Relaxed crystal structures

PbMn2O5 (P-1), relaxed in r2SCAN+U+rVV10:
{"group": "P-1", "cell": {"a": 4.933, "b": 7.621, "c": 6.977, "alpha": 57.05, "beta": 106.41, "gamma": 108.86}, "sites": [["Pb", "2i", 0.0615, 0.8078, 0.4112], ["Mn", "2i", 0.1997, 0.3963, 0.004], ["Mn", "2i", 0.5971, 0.1965, -0.0001], ["O", "2i", 0.4104, 0.9144, 0.1848], ["O", "2i", 0.9619, 0.1413, 0.1823], ["O", "2i", 0.739, 0.6949, 0.1739], ["O", "2i", 0.558, 0.3193, 0.1693], ["O", "2i", 0.1595, 0.5264, 0.1678]]}

PbMn4O9 (C2/m), relaxed in r2SCAN+U+rVV10:
{"group": "C2/m", "cell": {"a": 14.798, "b": 8.581, "c": 8.945, "beta": 139.4}, "sites": [["Pb", "4i", 0.19, 0, 0.4139], ["Mn", "4g", 0, 0.3297, 0], ["Mn", "8j", 0.1648, 0.1651, -0.001], ["Mn", "4i", 0.3314, 0, -0.0023], ["O", "4i", 0.1998, 0, 0.1721], ["O", "8j", 0.0216, 0.1852, 0.179], ["O", "4i", 0.5175, 0, 0.1619], ["O", "4i", 0.8576, 0, 0.1707], ["O", "8j", 0.3514, 0.1642, 0.1597], ["O", "8j", 0.6888, 0.1686, 0.1714]]}

Pb2Mn5O12 (P-1), relaxed in r2SCAN+U+rVV10:
{"group": "P-1", "cell": {"a": 5.703, "b": 7.565, "c": 7.298, "alpha": 66.45, "beta": 68.28, "gamma": 100.66}, "sites": [["Pb", "2i", 0.7558, 0.8035, 0.4115], ["Mn", "1d", 0.5, 0, 0], ["Mn", "2i", 0.3271, 0.3278, 0.0054], ["Mn", "2i", 0.8332, 0.3276, 0.0039], ["O", "2i", 0.9513, 0.1617, 0.1892], ["O", "2i", 0.1376, 0.7988, 0.1675], ["O", "2i", 0.5985, 0.7961, 0.171], ["O", "2i", 0.4525, 0.1371, 0.1763], ["O", "2i", 0.2952, 0.4826, 0.1613], ["O", "2i", 0.7917, 0.4851, 0.166]]}

Pb2Mn5O12 (P-1), relaxed in r2SCAN+rVV10:
{"group": "P-1", "cell": {"a": 5.668, "b": 7.534, "c": 7.273, "alpha": 66.6, "beta": 68.4, "gamma": 100.64}, "sites": [["Pb", "2i", 0.7543, 0.8027, 0.4151], ["Mn", "1d", 0.5, 0, 0], ["Mn", "2i", 0.3261, 0.3272, 0.0052], ["Mn", "2i", 0.8342, 0.3269, 0.0038], ["O", "2i", 0.9504, 0.1621, 0.1913], ["O", "2i", 0.1377, 0.7995, 0.1673], ["O", "2i", 0.5996, 0.7971, 0.1706], ["O", "2i", 0.4525, 0.1368, 0.177], ["O", "2i", 0.297, 0.4842, 0.1597], ["O", "2i", 0.7916, 0.4854, 0.1662]]}

Mn2O2(TeO3) (P-1), relaxed in r2SCAN+U+rVV10:
{"group": "P-1", "cell": {"a": 5.163, "b": 7.701, "c": 6.734, "alpha": 55.76, "beta": 105.15, "gamma": 107.95}, "sites": [["Te", "2i", 0.0722, 0.8182, 0.3832], ["Mn", "2i", 0.1903, 0.3927, -0.0002], ["Mn", "2i", 0.5927, 0.2001, 0.0001], ["O", "2i", 0.3589, 0.9113, 0.1863], ["O", "2i", 0.9611, 0.0788, 0.2321], ["O", "2i", 0.7915, 0.6934, 0.2287], ["O", "2i", 0.5202, 0.2991, 0.1711], ["O", "2i", 0.1569, 0.5331, 0.1631]]}

Mn2O2(SeO3) (P-1), relaxed in r2SCAN+U+rVV10:
{"group": "P-1", "cell": {"a": 5.121, "b": 7.837, "c": 7.246, "alpha": 48.46, "beta": 108.93, "gamma": 110.93}, "sites": [["Se", "2i", 0.086, 0.8055, 0.3624], ["Mn", "2i", 0.2039, 0.3916, 0.0071], ["Mn", "2i", 0.6005, 0.2094, -0.0181], ["O", "2i", 0.3577, 0.8982, 0.1886], ["O", "2i", 0.9953, 0.0638, 0.2196], ["O", "2i", 0.8079, 0.6834, 0.2546], ["O", "2i", 0.554, 0.2973, 0.1574], ["O", "2i", 0.143, 0.514, 0.1806]]}

PbMn4O7(SeO3) (P1), relaxed in r2SCAN+U+rVV10:
{"group": "P1", "cell": {"a": 4.99, "b": 7.724, "c": 6.883, "alpha": 56.82, "beta": 106.46, "gamma": 108.84}, "sites": [["Se", "1a", 0.0633, 0.8392, 0.3429], ["Pb", "1a", 0.9511, 0.1809, 0.5907], ["Mn", "1a", 0.2511, 0.401, -0.0025], ["Mn", "1a", 0.8464, 0.5943, -0.007], ["Mn", "1a", 0.6156, 0.1946, -0.0032], ["Mn", "1a", 0.4192, 0.7959, 0.0027], ["O", "1a", 0.3653, 0.8865, 0.2434], ["O", "1a", 0.9934, 0.0965, 0.201], ["O", "1a", 0.8057, 0.7132, 0.199], ["O", "1a", 0.6007, 0.3193, 0.1731], ["O", "1a", 0.1965, 0.5132, 0.1753], ["O", "1a", 0.489, 0.6599, 0.8347], ["O", "1a", 0.9012, 0.4803, 0.8349], ["O", "1a", 0.6021, 0.074, 0.8238], ["O", "1a", 0.2798, 0.3001, 0.8218], ["O", "1a", 0.0595, 0.8528, 0.8184]]}

Mn5O6(TeO3)2 (P-1), relaxed in r2SCAN+U+rVV10:
{"group": "P-1", "cell": {"a": 5.134, "b": 8.665, "c": 7.533, "alpha": 51.64, "beta": 108.56, "gamma": 92.02}, "sites": [["Te", "2i", 0.1918, 0.8081, 0.3889], ["Mn", "2i", 1.009, 0.3334, -0.0044], ["Mn", "2i", 0.4998, 0.1723, 0.9906], ["Mn", "1e", 0.5, 0.5, 0], ["O", "2i", 0.4239, 0.9027, 0.189], ["O", "2i", 0.95, 0.0604, 0.2127], ["O", "2i", 0.9502, 0.721, 0.2417], ["O", "2i", 0.4109, 0.2399, 0.1658], ["O", "2i", 0.4039, 0.5702, 0.1734], ["O", "2i", 0.8944, 0.4127, 0.1905]]}

Pb2Mn5O12 (C2/m), relaxed in r2SCAN+U+rVV10:
{"group": "C2/m", "cell": {"a": 12.609, "b": 8.593, "c": 4.933, "beta": 111.68}, "sites": [["Pb", "4i", 0.2048, 0, 0.1824], ["Mn", "4g", 0, 0.3306, 0], ["Mn", "4h", 0, 0.163, 0.5], ["Mn", "2d", 0, 0.5, 0.5], ["O", "4i", 0.0919, 0, 0.4658], ["O", "8j", 0.087, 0.1853, 0.9012], ["O", "8j", 0.084, 0.3346, 0.4112], ["O", "4i", 0.0822, 0.5, 0.9084]]}

Mn3O2(TeO3)2 (C2/m), relaxed in r2SCAN+U+rVV10:
{"group": "C2/m", "cell": {"a": 12.069, "b": 5.799, "c": 5.301, "beta": 106.69}, "sites": [["Te", "4i", 0.1853, 0, 0.1529], ["Mn", "4h", 0, 0.2552, 0.5], ["Mn", "2b", 0, 0.5, 0], ["O", "4i", 0.0866, 0, 0.3912], ["O", "8j", 0.1164, 0.2414, 0.9287], ["O", "4i", 0.081, 0.5, 0.402]]}

Mn3O2(TeO3)2 (C2), relaxed in r2SCAN+U+rVV10:
{"group": "C2", "cell": {"a": 12.008, "b": 5.928, "c": 5.247, "beta": 109.69}, "sites": [["Mn", "2a", 0, 0, 0], ["Mn", "2a", 0, 0.4967, 0], ["Mn", "2b", 0, 0.7589, 0.5], ["Te", "4c", 0.1863, 0.2469, 0.6652], ["O", "4c", 0.077, 0.7711, 0.8723], ["O", "4c", 0.1014, 0.2362, 0.9145], ["O", "4c", 0.1088, 0.4908, 0.4447], ["O", "4c", 0.1108, 0.0082, 0.433]]}

Mn3O2(TeO3)2 (C2), relaxed in r2SCAN+rVV10:
{"group": "C2", "cell": {"a": 12.039, "b": 5.882, "c": 5.216, "beta": 109.7}, "sites": [["Mn", "2a", 0, 0, 0], ["Mn", "2a", 0, 0.4973, 0], ["Mn", "2b", 0, 0.7573, 0.5], ["Te", "4c", 0.1865, 0.2467, 0.6663], ["O", "4c", 0.0765, 0.7697, 0.873], ["O", "4c", 0.1005, 0.2375, 0.9157], ["O", "4c", 0.1081, 0.4912, 0.4419], ["O", "4c", 0.1104, 0.0062, 0.4325]]}

Mn3O2(TeO3)2 (C2/c), relaxed in r2SCAN+U+rVV10:
{"group": "C2/c", "cell": {"a": 12.035, "b": 5.936, "c": 10.495, "beta": 109.95}, "sites": [["Mn", "4e", 0, 0.7523, 0.25], ["Mn", "4e", 0, 0.2488, 0.25], ["Mn", "4b", 0, 0.5, 0], ["Te", "8f", 0.1858, 0.0119, 0.5834], ["O", "8f", 0.0767, 0.5251, 0.1863], ["O", "8f", 0.1013, 0.9863, 0.208], ["O", "8f", 0.1079, 0.2486, 0.4657], ["O", "8f", 0.111, 0.7661, 0.4745]]}

Mn3O2(TeO3)2 (C2/m), relaxed in r2SCAN+U+rVV10:
{"group": "C2/m", "cell": {"a": 10.328, "b": 6.132, "c": 6.615, "beta": 117.58}, "sites": [["Te", "4i", 0.1248, 0, 0.3573], ["Mn", "2b", 0, 0.5, 0], ["Mn", "4e", 0.25, 0.25, 0], ["O", "4i", 0.9204, 0, 0.2208], ["O", "8j", 0.1515, 0.2413, 0.1997], ["O", "4i", 0.8584, 0.5, 0.1383]]}
